Relaxed point defects in Bi2SeO5 (Aem2)

Each is one defect in a periodic cell, named by the atoms that it adds and removes. Nearby atoms may have rearranged, and its site needn't be the most stable one. Unless it was free, the lattice is the bulk crystal's, which may come from another functional.

O in place of one Bi atom (Bi23O61Se12, charge -5), loosely relaxed in r2SCAN+rVV10:
96
Lattice="-11.3243 0 0 0 8.1218 8.2126 0 8.1218 -8.2126" pbc="T T T"
O -0.127 8.018 -7.047
Se -7.415 6.595 -5.828
Se -4.103 9.583 -5.797
Bi -1.29 6.764 -5.735
O -9.031 6.569 -5.257
O -2.65 9.025 -5.109
O -6.611 5.605 -4.66
O -7.828 9.981 -4.748
O -4.672 10.676 -4.626
O -11.282 5.407 -4.381
O -0.188 10.821 -4.224
O -3.445 5.577 -4.106
O -0.315 7.96 -4.101
O -9.005 3.81 -3.558
O -2.329 12.525 -3.481
Se -4.206 6.727 -3.068
Bi -7.037 3.967 -2.963
Bi -10.168 6.839 -3.03
Se -7.416 9.648 -2.969
Bi -4.328 12.427 -2.966
Bi -1.311 9.48 -2.947
O -7.043 11.367 -2.863
Bi -10.053 12.023 -2.88
Bi -1.28 4.053 -2.821
O -9.129 9.509 -2.636
O -2.849 7.317 -2.25
O -4.948 5.714 -1.903
O -6.437 13.96 -1.921
O -4.773 2.36 -1.809
O -0.062 2.658 -1.687
O -0.06 5.502 -1.711
O -11.194 13.559 -1.692
O -0.007 10.778 -1.589
O -7.88 2.392 -1.498
O -7.939 5.447 -1.457
O -11.318 8.16 -1.476
O -3.755 10.703 -1.42
O -3.433 13.83 -1.339
O -7.128 9.666 -1.015
O -2.355 4.265 -0.842
O -9.088 11.872 -0.752
Bi -7.012 11.778 -0.48
Se -7.235 6.657 -0.405
Se -4.108 9.472 -0.281
Bi -9.895 9.605 -0.331
Se -7.276 1.349 -0.25
Bi -1.209 1.325 -0.157
Bi -4.324 4.112 -0.225
Bi -1.216 6.757 -0.235
Se -4.2 14.911 -0.225
Bi -1.263 12.132 -0.06
Bi -10.07 14.972 -0.15
Bi -9.995 3.922 0.073
O -8.721 7.163 0.286
O -2.522 9.158 0.255
O -8.753 0.939 0.429
O -2.804 15.543 0.495
O -6.598 2.523 0.82
O -6.496 5.741 0.811
O -11.247 5.45 1.018
O -4.775 10.371 1.022
O -4.778 13.862 0.983
O -0.082 2.732 1.089
O -0.016 10.765 1.074
O -0.065 13.526 1.071
O -7.699 13.708 1.066
O -3.414 2.517 1.237
O -3.45 5.619 1.339
O -0.011 8.056 1.272
O -7.849 10.791 1.538
O -9.095 4.311 2.042
O -2.322 12.147 1.956
Bi -9.956 6.657 2.436
Se -4.125 6.806 2.389
Se -7.204 9.472 2.43
Bi -1.176 9.456 2.491
Bi -4.301 12.141 2.524
Bi -9.953 12.251 2.641
Bi -7.181 3.773 2.735
Bi -1.245 3.975 2.659
O -2.688 7.315 3.135
O -8.651 8.916 3.134
O -4.894 5.883 3.603
O -0.021 5.455 3.741
O -6.429 10.293 3.715
O -11.229 10.775 3.766
O -11.294 8.116 3.997
O -3.412 10.642 4.1
O -8.062 5.689 4.151
Bi -1.21 6.657 5.208
Se -7.244 6.824 5.161
Bi -10.022 9.531 5.215
Se -4.082 9.48 5.191
O -2.638 8.949 5.884
O -8.582 7.416 6.035
O -11.263 8.141 6.741

O in place of one Bi atom (Bi23O61Se12, charge +2, atomic moments summing to 0.9 μB), loosely relaxed in r2SCAN+rVV10:
96
Lattice="-11.3243 0 0 0 8.1218 8.2126 0 8.1218 -8.2126" pbc="T T T"
O -11.26 8.053 -6.931
Se -7.332 6.632 -5.758
Se -3.929 9.597 -5.786
Bi -1.321 6.667 -5.701
Bi -10.029 9.378 -5.663
O -2.364 9.163 -5.224
O -8.82 7.099 -5.069
O -6.659 5.588 -4.576
O -4.563 10.518 -4.511
O -11.323 5.421 -4.32
O -11.213 10.84 -4.267
O -0.006 8.124 -4.205
O -3.385 5.611 -4.098
O -8.391 11.233 -3.722
O -2.225 12.383 -3.495
O -9.09 3.778 -3.448
Se -7.522 9.845 -3.098
Se -4.09 6.781 -3.031
Bi -4.241 12.228 -2.999
Bi -7.087 4.021 -2.917
Bi -10.093 6.771 -2.938
Bi -1.276 9.443 -2.932
Bi -1.401 4.06 -2.805
Bi -10.128 12.198 -2.778
O -8.79 8.966 -2.395
O -2.624 7.295 -2.293
O -4.854 5.822 -1.864
O -4.729 2.411 -1.78
O -6.641 10.441 -1.782
O -6.556 13.789 -1.844
O -0.071 2.706 -1.578
O -0.063 5.425 -1.607
O -11.269 10.78 -1.645
O -11.32 13.534 -1.629
O -8.015 5.533 -1.47
O -0.061 8.104 -1.467
O -3.34 10.628 -1.418
O -3.362 13.737 -1.334
O -7.999 2.45 -1.229
O -9.066 12.157 -0.894
O -2.366 4.398 -0.782
Se -7.277 6.787 -0.447
Se -7.31 1.193 -0.341
Se -4.067 9.528 -0.303
Se -4.08 14.877 -0.262
Bi -1.236 1.281 -0.161
Bi -10.128 4.063 -0.249
Bi -1.366 6.636 -0.203
Bi -10.076 9.431 -0.203
Bi -7.059 12.145 -0.205
Bi -10.078 14.828 -0.204
Bi -4.356 4.207 -0.135
Bi -1.356 12.139 -0.028
O -8.765 7.241 0.321
O -2.636 8.979 0.446
O -2.635 15.429 0.477
O -8.584 0.621 0.579
O -6.445 5.927 0.708
O -4.755 10.591 0.859
O -4.81 13.892 0.932
O -6.487 2.343 1.123
O -0.083 10.758 1.117
O -0.071 13.57 1.083
O -11.142 2.606 1.157
O -11.254 5.392 1.158
O -3.371 2.637 1.274
O -11.282 8.1 1.29
O -8.005 13.662 1.297
O -3.401 5.577 1.434
O -8.007 10.676 1.362
O -8.456 3.418 1.687
O -7.158 3.461 1.756
O -2.287 12.347 2.008
Se -7.279 9.502 2.416
Bi -9.992 6.804 2.507
Se -4.045 6.768 2.517
Bi -1.279 9.404 2.523
Bi -4.29 12.196 2.545
Bi -1.233 4.001 2.679
Bi -10.086 12.138 2.707
O -2.506 7.235 3.134
O -8.745 8.961 3.147
O -6.56 10.444 3.631
O -4.715 5.876 3.787
O -11.21 5.326 3.906
O -0.007 10.736 3.861
O -11.278 8.039 3.978
O -3.387 10.669 4.1
O -8.862 5.928 4.9
Bi -1.301 6.704 5.23
Se -4.04 9.533 5.24
Bi -10.048 9.556 5.213
Se -7.358 6.695 5.289
O -2.539 9.042 5.91
O -8.046 7.888 6.338
O -0.013 8.088 6.772

O in place of one Bi atom (Bi23O61Se12, charge -2, atomic moments summing to 0.9 μB), loosely relaxed in r2SCAN+rVV10:
96
Lattice="-11.3243 0 0 0 8.1218 8.2126 0 8.1218 -8.2126" pbc="T T T"
O -11.281 8.143 -6.906
Se -7.235 6.73 -5.718
Bi -1.224 6.806 -5.683
Bi -9.929 9.523 -5.742
Se -4.08 9.471 -5.713
O -2.581 8.943 -5.067
O -8.71 7.248 -5.022
O -6.56 5.727 -4.511
O -0.059 10.784 -4.467
O -11.252 5.49 -4.388
O -4.781 10.307 -4.415
O -3.406 5.615 -4.233
O -11.292 8.146 -4.146
O -8.241 10.564 -3.84
O -2.328 11.988 -3.592
O -9.069 4.004 -3.435
Se -4.055 6.687 -3.028
Se -7.308 9.477 -2.955
Bi -1.253 9.599 -3.014
Bi -4.339 12.133 -3.032
Bi -10.062 6.768 -2.938
Bi -9.878 12.218 -2.881
Bi -7.071 4.048 -2.843
Bi -1.448 4.096 -2.751
O -2.573 7.138 -2.324
O -8.561 8.716 -2.064
O -4.855 2.351 -1.871
O -4.744 5.617 -1.899
O -6.54 10.479 -1.78
O -0.115 2.714 -1.68
O -11.187 10.762 -1.685
O -11.179 13.671 -1.676
O -6.54 13.983 -1.686
O -0.134 5.454 -1.644
O -7.949 5.604 -1.375
O -11.279 8.094 -1.401
O -3.421 10.691 -1.368
O -3.407 13.643 -1.415
O -7.956 2.536 -1.298
O -8.983 12.185 -0.806
O -2.379 3.844 -0.746
Se -7.136 1.316 -0.317
Bi -10.033 4.087 -0.317
Se -7.157 6.755 -0.294
Se -4.066 9.496 -0.316
Se -4.02 14.826 -0.326
Bi -1.276 1.455 -0.206
Bi -10.011 9.512 -0.225
Bi -7.007 12.202 -0.221
Bi -10.03 14.931 -0.214
Bi -4.399 3.995 -0.065
Bi -1.216 6.809 -0.145
Bi -1.242 12.217 -0.102
O -2.588 8.993 0.38
O -2.529 15.304 0.353
O -8.578 7.264 0.539
O -8.524 0.788 0.564
O -6.241 2.212 0.77
O -6.34 5.781 0.78
O -4.794 10.422 0.925
O -4.729 13.875 0.917
O -11.147 2.685 1
O -11.089 5.501 1.022
O -0.041 10.813 1.079
O -0.049 13.587 1.105
O -11.303 8.156 1.299
O -3.395 5.531 1.369
O -7.89 10.677 1.358
O -7.895 13.714 1.379
O -3.408 2.602 1.509
O -8.734 3.569 1.706
O -2.296 12.055 1.901
Se -4.049 6.719 2.453
Bi -9.961 6.77 2.513
Se -7.236 9.531 2.466
Bi -1.278 9.556 2.491
Bi -4.271 12.164 2.493
Bi -1.275 4.094 2.654
O -9.208 4.374 2.652
Bi -10.027 12.215 2.698
O -2.548 7.252 3.073
O -8.713 9.053 3.183
O -4.672 5.793 3.733
O -6.515 10.514 3.66
O -0.093 5.524 3.793
O -11.295 10.833 3.812
O -11.31 8.185 4.068
O -3.398 10.673 4.087
O -8.189 5.739 4.434
Se -4.087 9.511 5.176
Bi -10.033 9.571 5.241
Se -7.279 6.84 5.318
Bi -1.208 6.812 5.265
O -2.628 9.023 5.917
O -8.562 7.608 6.155
O -11.296 8.207 6.796

O in place of one Bi atom (Bi23O61Se12, charge -4, atomic moments summing to 0.8 μB), loosely relaxed in r2SCAN+rVV10:
96
Lattice="-11.3243 0 0 0 8.1218 8.2126 0 8.1218 -8.2126" pbc="T T T"
O -0.169 8.014 -7.056
Se -7.39 6.529 -5.879
Se -4.104 9.588 -5.761
Bi -1.305 6.758 -5.721
O -8.998 6.554 -5.295
O -2.666 8.991 -5.077
O -7.54 9.778 -4.829
O -6.585 5.572 -4.695
O -4.627 10.713 -4.596
O -11.266 5.409 -4.382
O -0.19 10.829 -4.216
O -3.446 5.565 -4.094
O -0.304 7.956 -4.103
O -9.017 3.841 -3.536
O -2.318 12.53 -3.45
Bi -7.042 3.969 -2.95
Se -4.192 6.71 -3.045
Bi -10.159 6.83 -3.034
Bi -1.327 9.471 -2.959
Se -7.441 9.767 -3.034
O -7.216 11.488 -2.979
Bi -10.083 12.058 -2.879
Bi -4.299 12.41 -2.94
Bi -1.268 4.054 -2.811
O -9.116 9.529 -2.71
O -2.828 7.295 -2.235
O -4.936 5.702 -1.876
O -4.768 2.378 -1.822
O -6.528 13.942 -1.844
O -0.049 2.672 -1.661
O -0.05 5.509 -1.71
O -11.227 13.573 -1.659
O -0.023 10.783 -1.585
O -7.881 2.366 -1.537
O -0.001 8.156 -1.476
O -7.928 5.48 -1.428
O -3.671 10.724 -1.41
O -3.43 13.886 -1.367
O -6.894 9.651 -1.282
O -2.325 4.27 -0.816
O -9.093 11.854 -0.757
Bi -7.054 11.921 -0.488
Se -7.213 6.612 -0.316
Se -4.074 9.484 -0.289
Bi -9.994 9.587 -0.287
Se -7.288 1.364 -0.248
Bi -4.299 4.097 -0.221
Bi -1.22 6.726 -0.237
Se -4.225 14.917 -0.227
Bi -1.232 1.341 -0.149
Bi -1.291 12.156 -0.063
Bi -10.1 14.984 -0.135
Bi -9.988 3.89 0.133
O -2.499 9.144 0.276
O -8.772 0.984 0.435
O -8.673 7.185 0.355
O -2.852 15.544 0.533
O -6.607 2.566 0.785
O -6.548 5.612 0.897
O -4.813 13.805 0.922
O -11.234 5.448 1.049
O -4.778 10.377 0.999
O -7.732 13.581 1.044
O -0.106 2.728 1.112
O -0.03 10.765 1.07
O -0.061 13.519 1.09
O -3.406 2.502 1.259
O -11.314 8.089 1.264
O -3.454 5.626 1.351
O -7.834 10.685 1.398
O -2.308 12.13 1.967
O -9.109 4.219 2.139
Se -4.145 6.79 2.414
Se -7.196 9.458 2.416
Bi -9.979 6.707 2.479
Bi -1.207 9.469 2.501
Bi -4.29 12.12 2.523
Bi -9.954 12.24 2.648
Bi -7.14 3.852 2.692
Bi -1.256 3.976 2.666
O -8.658 8.954 3.13
O -2.717 7.325 3.159
O -4.899 5.846 3.625
O -6.446 10.366 3.659
O -0.038 5.466 3.765
O -11.247 10.785 3.773
O -11.301 8.116 3.986
O -7.983 5.777 4.077
O -3.402 10.624 4.086
Bi -1.243 6.68 5.22
Se -7.252 6.844 5.203
Bi -10.03 9.54 5.228
Se -4.085 9.482 5.188
O -2.647 8.953 5.895
O -8.648 7.396 6.001
O -11.284 8.153 6.737

O in place of one Se atom (Bi24O61Se11, charge +2), loosely relaxed in r2SCAN+rVV10:
96
Lattice="-11.3243 0 0 0 8.1218 8.2126 0 8.1218 -8.2126" pbc="T T T"
O -11.292 8.092 -6.945
Se -4.042 9.525 -5.768
Se -7.256 6.78 -5.71
Bi -1.204 6.751 -5.69
Bi -10.015 9.473 -5.712
O -2.585 8.981 -5.087
O -8.736 7.262 -5.009
O -6.512 5.818 -4.505
O -4.753 10.515 -4.546
O -11.251 5.455 -4.382
O -0.022 10.779 -4.387
O -11.3 8.084 -4.206
O -3.386 5.54 -4.144
O -8.372 10.447 -3.858
O -9.05 4.361 -3.458
O -2.246 12.047 -3.49
Bi -10.001 6.629 -2.995
Se -4.03 6.708 -3.042
O -7.752 9.607 -2.961
Bi -4.186 12.011 -2.962
Bi -7.04 4.144 -2.931
Bi -1.217 9.452 -2.95
Bi -10.042 12.196 -2.837
Bi -1.326 4.057 -2.747
O -2.537 7.165 -2.341
O -8.629 8.885 -2.283
O -5.996 11.59 -2.257
O -4.734 2.425 -1.799
O -4.768 5.743 -1.835
O -0.09 2.65 -1.597
O -0.03 5.437 -1.63
O -11.227 10.784 -1.637
O -11.257 13.572 -1.641
O -3.539 13.595 -1.555
O -6.664 14.343 -1.562
O -7.949 2.575 -1.376
O -0.014 8.112 -1.42
O -3.315 10.619 -1.42
O -7.887 5.566 -1.25
O -8.919 12.419 -0.948
O -2.268 4.218 -0.693
Se -4.027 14.782 -0.375
Se -7.232 1.432 -0.291
Se -4.116 9.512 -0.32
Bi -6.925 12.401 -0.296
Bi -9.957 14.79 -0.261
Bi -1.238 1.301 -0.203
Bi -4.273 4.084 -0.181
Bi -1.291 6.689 -0.237
Bi -10.118 9.44 -0.156
Se -7.242 6.683 -0.115
Bi -1.295 12.211 -0.065
Bi -9.99 4.025 -0.032
O -2.455 15.057 0.215
O -8.673 0.87 0.438
O -2.712 8.946 0.443
O -8.72 7.247 0.504
O -4.837 10.558 0.814
O -4.754 13.819 0.826
O -6.518 2.416 0.919
O -11.275 2.634 1.097
O -11.224 5.451 1.137
O -6.638 5.658 1.145
O -7.93 10.649 1.136
O -0.081 10.754 1.06
O -11.304 13.526 1.122
O -3.369 2.535 1.337
O -0.005 8.137 1.314
O -7.916 13.736 1.418
O -3.454 5.527 1.517
O -2.28 11.974 1.971
O -9.063 3.831 2.066
Se -7.351 9.601 2.368
Bi -1.348 9.601 2.516
Bi -4.279 12.136 2.535
Bi -7.072 3.987 2.621
Bi -1.235 4.039 2.581
Bi -10.1 6.83 2.576
Se -4.165 6.596 2.652
Bi -9.99 12.161 2.689
O -8.877 9.179 3.03
O -2.756 7.216 3.338
O -6.701 10.664 3.549
O -4.854 5.51 3.848
O -11.304 10.812 3.84
O -0.089 5.451 3.863
O -0.047 8.13 4.044
O -3.444 10.599 4.062
O -7.934 5.391 4.311
Se -7.358 6.768 5.198
Se -4.087 9.498 5.231
Bi -1.279 6.781 5.301
Bi -10.093 9.479 5.263
O -8.906 7.275 5.727
O -2.596 9.014 5.897
O -11.294 8.113 6.757

O in place of one Se atom (Bi24O61Se11, charge +4), loosely relaxed in r2SCAN+rVV10:
96
Lattice="-11.3243 0 0 0 8.1218 8.2126 0 8.1218 -8.2126" pbc="T T T"
O -11.281 8.133 -6.967
Se -7.31 6.651 -5.816
Se -3.975 9.58 -5.806
Bi -1.216 6.811 -5.66
Bi -9.953 9.524 -5.719
O -8.834 7.114 -5.179
O -2.496 9.07 -5.136
O -4.707 10.531 -4.569
O -6.54 5.831 -4.528
O -11.297 5.487 -4.337
O -11.166 10.896 -4.299
O -3.361 5.566 -4.165
O -11.3 8.137 -4.239
O -8.376 10.422 -3.851
O -2.184 12.07 -3.495
O -9.071 4.405 -3.42
Se -4.016 6.737 -3.068
Bi -10.001 6.663 -2.995
O -7.791 9.561 -2.951
Bi -4.123 12.023 -2.991
Bi -7.049 4.215 -2.929
Bi -1.244 9.423 -2.938
Bi -10.151 12.191 -2.847
Bi -1.318 4.104 -2.747
O -2.516 7.202 -2.356
O -8.688 8.877 -2.257
O -5.96 11.637 -2.337
O -4.758 5.775 -1.867
O -4.615 2.432 -1.764
O 0 10.834 -1.667
O -3.547 13.692 -1.658
O -0.092 2.687 -1.553
O -11.315 5.469 -1.614
O -11.129 13.574 -1.58
O -11.314 8.146 -1.467
O -3.276 10.651 -1.407
O -7.002 14.209 -1.415
O -7.935 2.648 -1.325
O -7.911 5.616 -1.234
O -8.895 11.724 -1.197
O -2.23 4.328 -0.674
Se -4.085 14.733 -0.37
Se -7.229 1.478 -0.282
Se -4.115 9.533 -0.339
Bi -6.915 12.179 -0.344
Bi -1.266 1.351 -0.187
Bi -4.236 4.146 -0.183
Bi -1.259 6.725 -0.24
Bi -10.067 9.573 -0.238
Bi -10.002 14.958 -0.157
Se -7.244 6.701 -0.077
Bi -10.002 4.042 -0.042
Bi -1.316 12.284 -0.025
O -2.533 15.017 0.264
O -8.692 0.916 0.431
O -8.708 7.348 0.504
O -2.743 8.964 0.475
O -4.794 13.627 0.721
O -4.891 10.589 0.764
O -6.487 2.408 0.963
O -0.033 10.826 1.032
O -8.047 10.486 1.065
O -11.304 2.658 1.159
O -11.209 5.497 1.187
O -6.729 5.663 1.212
O -11.308 13.593 1.158
O -3.309 2.632 1.335
O -11.24 8.224 1.286
O -7.911 13.5 1.398
O -3.407 5.543 1.523
O -9.042 3.686 2.035
O -2.266 11.938 1.977
Se -7.365 9.584 2.386
Bi -10.028 6.938 2.542
Bi -1.32 9.64 2.489
Bi -4.273 12.117 2.547
Bi -7.068 3.905 2.617
Bi -1.168 4.099 2.574
Se -4.116 6.59 2.681
Bi -10 12.229 2.713
O -8.859 9.149 3.104
O -2.683 7.138 3.394
O -6.768 10.784 3.441
O -4.846 5.474 3.819
O -11.31 10.837 3.858
O -11.236 5.392 3.976
O -0.037 8.136 4.037
O -3.402 10.557 4.056
O -8.266 5.109 4.487
Se -7.544 6.538 5.264
Bi -1.237 6.812 5.33
Bi -10.109 9.525 5.259
Se -4.028 9.484 5.259
O -8.988 7.306 5.682
O -2.522 8.971 5.889
O -11.302 8.14 6.792

O in place of one Se atom (Bi24O61Se11, charge -2), loosely relaxed in r2SCAN+rVV10:
96
Lattice="-11.3243 0 0 0 8.1218 8.2126 0 8.1218 -8.2126" pbc="T T T"
O -0.036 8.164 -6.943
Se -4.135 9.443 -5.759
Se -7.362 6.768 -5.694
Bi -1.227 6.803 -5.668
Bi -10.009 9.608 -5.666
O -8.83 7.292 -5.01
O -2.711 8.917 -4.986
O -4.918 10.384 -4.582
O -6.675 5.736 -4.499
O -11.206 5.491 -4.374
O -0.064 10.833 -4.401
O -0.08 8.142 -4.19
O -8.222 10.631 -4.157
O -3.372 5.66 -4.082
O -9.022 3.829 -3.49
O -2.337 11.831 -3.538
O -7.888 9.65 -3.098
Se -4.117 6.745 -2.964
Bi -1.366 9.664 -2.971
Bi -7.042 4.028 -2.928
Bi -10.1 6.927 -2.932
Bi -1.3 4.122 -2.812
Bi -4.397 11.988 -2.835
Bi -9.966 12.182 -2.815
O -9.185 9.242 -2.614
O -2.72 7.333 -2.221
O -6.502 13.717 -1.918
O -4.874 2.263 -1.795
O -4.763 5.656 -1.803
O -0.046 2.72 -1.668
O -0.15 5.534 -1.634
O -11.317 10.898 -1.635
O -11.192 13.648 -1.609
O -7.906 5.581 -1.418
O -0.002 8.214 -1.42
O -5.73 10.722 -1.379
O -3.447 13.653 -1.431
O -7.907 2.523 -1.332
O -3.194 10.728 -1.307
O -8.868 11.762 -0.912
O -2.331 3.779 -0.815
Se -7.21 1.355 -0.276
Se -7.215 6.666 -0.262
Se -4.111 9.636 -0.296
Bi -9.948 9.681 -0.335
Se -4.052 14.821 -0.315
Bi -1.316 1.491 -0.244
Bi -4.291 3.992 -0.181
Bi -1.26 6.922 -0.176
Bi -6.885 12.067 -0.189
Bi -10.085 14.998 -0.16
Bi -10.056 4.127 -0.053
Bi -1.282 12.266 -0.059
O -2.561 15.307 0.347
O -8.667 7.242 0.4
O -2.587 9.049 0.43
O -8.648 0.857 0.486
O -6.451 2.325 0.913
O -6.604 5.599 0.931
O -4.741 13.854 0.918
O -11.305 2.725 1.066
O -11.222 5.543 1.091
O -4.672 10.48 1.107
O -0.047 10.838 1.064
O -0.01 13.618 1.129
O -3.401 5.58 1.253
O -0.025 8.177 1.343
O -3.4 2.509 1.422
O -7.824 10.57 1.364
O -8.025 13.783 1.406
O -9.029 3.815 1.959
O -2.257 12.129 2.025
Se -4.087 6.708 2.396
Bi -1.337 9.589 2.436
Se -7.185 9.441 2.489
Bi -7.054 3.934 2.599
Bi -10.115 6.838 2.555
Bi -4.249 12.201 2.579
Bi -1.367 4.103 2.72
Bi -10.002 12.224 2.679
O -2.62 7.204 3.118
O -8.667 8.968 3.195
O -4.786 5.686 3.547
O -6.472 10.438 3.681
O -0.135 5.518 3.834
O -11.265 10.813 3.81
O -7.928 5.578 4.032
O 0 8.167 4.054
O -3.426 10.71 4.179
Se -7.205 6.668 5.164
Se -4.111 9.485 5.181
Bi -10.017 9.616 5.222
Bi -1.214 6.841 5.31
O -8.616 7.202 5.928
O -2.659 8.958 5.906
O -11.318 8.202 6.761

O in place of one Se atom (Bi24O61Se11, charge -4), loosely relaxed in r2SCAN+rVV10:
96
Lattice="-11.3243 0 0 0 8.1218 8.2126 0 8.1218 -8.2126" pbc="T T T"
O -11.256 7.961 -6.956
Se -4.108 9.46 -5.826
Bi -1.186 6.642 -5.735
Se -7.208 6.72 -5.581
Bi -9.785 9.451 -5.46
O -2.656 8.92 -5.119
O -8.327 10.882 -4.651
O -8.382 7.443 -4.602
O -4.878 10.345 -4.597
O -11.129 5.398 -4.451
O -6.451 5.599 -4.501
O -0.06 10.703 -4.5
O -0.205 7.927 -4.173
O -3.344 5.609 -4.044
O -2.291 11.824 -3.565
O -9.009 3.892 -3.489
O -9.79 9.182 -3.067
Se -4.154 6.756 -3.025
Bi -1.256 9.612 -2.997
Bi -7.033 3.977 -2.912
Bi -10.142 6.836 -2.912
Bi -4.429 11.996 -2.904
Bi -1.357 4.01 -2.814
Bi -9.661 11.871 -2.724
O -2.814 7.4 -2.215
O -8.81 9.82 -2.137
O -4.87 5.735 -1.853
O -4.8 2.387 -1.766
O -0.11 2.64 -1.677
O -0.219 5.491 -1.736
O -6.035 11.046 -1.654
O -11.158 13.573 -1.663
O -6.393 14.09 -1.737
O -11.309 10.836 -1.532
O -7.857 5.502 -1.388
O -3.283 10.629 -1.372
O -3.509 13.554 -1.397
O -7.97 2.404 -1.32
O -0.067 8.071 -1.329
O -2.359 4.206 -0.797
O -8.831 12.399 -0.766
Se -7.202 6.822 -0.453
Se -4.123 9.558 -0.289
Se -3.935 14.824 -0.329
Se -7.129 1.346 -0.235
Bi -9.974 4.109 -0.183
Bi -1.384 6.688 -0.216
Bi -10.116 9.42 -0.163
Bi -6.81 12.247 -0.151
Bi -9.918 14.73 -0.239
Bi -1.04 1.276 -0.08
Bi -4.32 4.122 -0.145
Bi -1.239 12.189 -0.12
O -2.355 15.179 0.193
O -8.682 7.331 0.255
O -2.743 8.909 0.477
O -8.426 0.691 0.625
O -6.367 6.044 0.787
O -6.471 2.486 0.868
O -10.937 2.597 1.031
O -11.263 5.45 0.966
O -4.721 10.582 0.953
O -4.607 14.004 1.017
O -0.172 10.711 1.106
O -11.223 13.434 1.084
O -7.779 10.568 1.207
O -3.433 2.557 1.353
O -0.122 8.027 1.365
O -3.421 5.579 1.45
O -8.868 4.681 1.628
O -8.178 13.803 1.686
O -2.24 12.161 2.03
Bi -10.063 6.623 2.431
Se -7.222 9.455 2.391
Bi -7.097 4.082 2.55
Se -4.13 6.792 2.489
Bi -1.317 9.454 2.549
Bi -4.214 12.212 2.574
Bi -1.333 3.977 2.701
Bi -9.969 12.074 2.652
O -8.738 9.048 3.053
O -2.695 7.288 3.261
O -6.512 10.445 3.595
O -0.145 5.469 3.721
O -4.894 5.848 3.665
O -11.284 10.736 3.822
O -0.004 8.114 4.092
O -3.434 10.628 4.15
O -7.902 5.501 4.295
Se -7.178 6.785 5.205
Bi -10.043 9.516 5.24
Bi -1.146 6.716 5.309
Se -4.083 9.482 5.276
O -8.587 7.392 5.942
O -2.633 8.993 5.994
O -11.206 8.134 6.778

O in place of one Se atom (Bi24O61Se11, charge -6), loosely relaxed in r2SCAN+rVV10:
96
Lattice="-11.3243 0 0 0 8.1218 8.2126 0 8.1218 -8.2126" pbc="T T T"
O -0.138 8.098 -6.879
Bi -1.296 6.658 -5.768
Se -4.156 9.463 -5.814
Se -7.215 6.702 -5.584
Bi -9.896 9.405 -5.501
O -2.751 8.885 -5.07
O -8.531 7.3 -4.697
O -0.103 10.772 -4.651
O -4.85 10.469 -4.633
O -8.219 10.748 -4.645
O -6.46 5.623 -4.459
O -11.207 5.369 -4.382
O -0.29 7.855 -4.234
O -3.401 5.575 -4.063
O -2.258 12.018 -3.566
O -8.977 3.872 -3.502
Se -4.138 6.746 -3.03
O -10.042 9.372 -3.036
Bi -1.065 9.607 -2.997
Bi -7.014 3.989 -2.915
Bi -1.338 4.045 -2.873
Bi -10.221 6.879 -2.926
Bi -4.33 12.063 -2.88
Bi -9.473 11.557 -2.769
O -2.765 7.345 -2.251
O -6.417 13.721 -1.856
O -4.84 2.367 -1.792
O -4.861 5.747 -1.835
O -0.08 2.727 -1.719
O -0.251 5.532 -1.737
O -0.011 13.686 -1.594
O -7.835 5.569 -1.471
O -5.479 10.801 -1.488
O -11.294 10.918 -1.472
O -0.171 8.083 -1.363
O -8.182 10.44 -1.428
O -3.428 13.659 -1.408
O -7.962 2.433 -1.268
O -3.02 10.736 -1.314
O -2.361 4.17 -0.814
O -9.027 12.728 -0.739
Se -7.171 6.835 -0.475
Se -4.055 9.661 -0.413
Bi -10.085 9.422 -0.257
Bi -7.069 11.861 -0.279
Bi -9.889 14.668 -0.281
Se -4.076 14.817 -0.316
Se -7.113 1.355 -0.215
Bi -9.962 4.14 -0.206
Bi -4.317 4.088 -0.17
Bi -1.43 6.728 -0.203
Bi -1.206 12.23 -0.174
Bi -1.08 1.355 -0.123
O -8.658 7.324 0.226
O -2.606 15.383 0.316
O -2.637 8.969 0.456
O -8.367 0.705 0.691
O -6.383 5.994 0.753
O -10.841 2.545 0.919
O -6.409 2.491 0.864
O -11.289 5.426 0.961
O -4.71 10.443 1.007
O -4.7 13.861 0.956
O -0.044 10.746 1.098
O -11.246 13.502 1.151
O -3.434 2.488 1.305
O -0.108 8.033 1.323
O -3.489 5.566 1.442
O -8.007 10.474 1.479
O -8.88 4.606 1.649
O -8.008 13.752 1.593
O -2.265 11.988 2.029
Bi -10.093 6.632 2.444
Se -4.18 6.838 2.421
Bi -1.361 9.522 2.416
Bi -7.082 4.048 2.55
Se -7.171 9.367 2.489
Bi -4.258 12.096 2.514
Bi -1.404 4.067 2.667
Bi -9.992 12.126 2.658
O -2.742 7.355 3.168
O -8.494 8.728 3.321
O -4.938 5.952 3.645
O -6.433 10.41 3.639
O -0.204 5.52 3.681
O -11.25 10.729 3.798
O -11.251 8.083 4.064
O -3.458 10.596 4.135
O -7.962 5.533 4.203
Se -7.164 6.661 5.235
Se -4.123 9.458 5.249
Bi -1.197 6.771 5.273
Bi -10.067 9.508 5.252
O -2.689 8.971 5.987
O -8.51 7.304 6.056
O -11.283 8.222 6.727
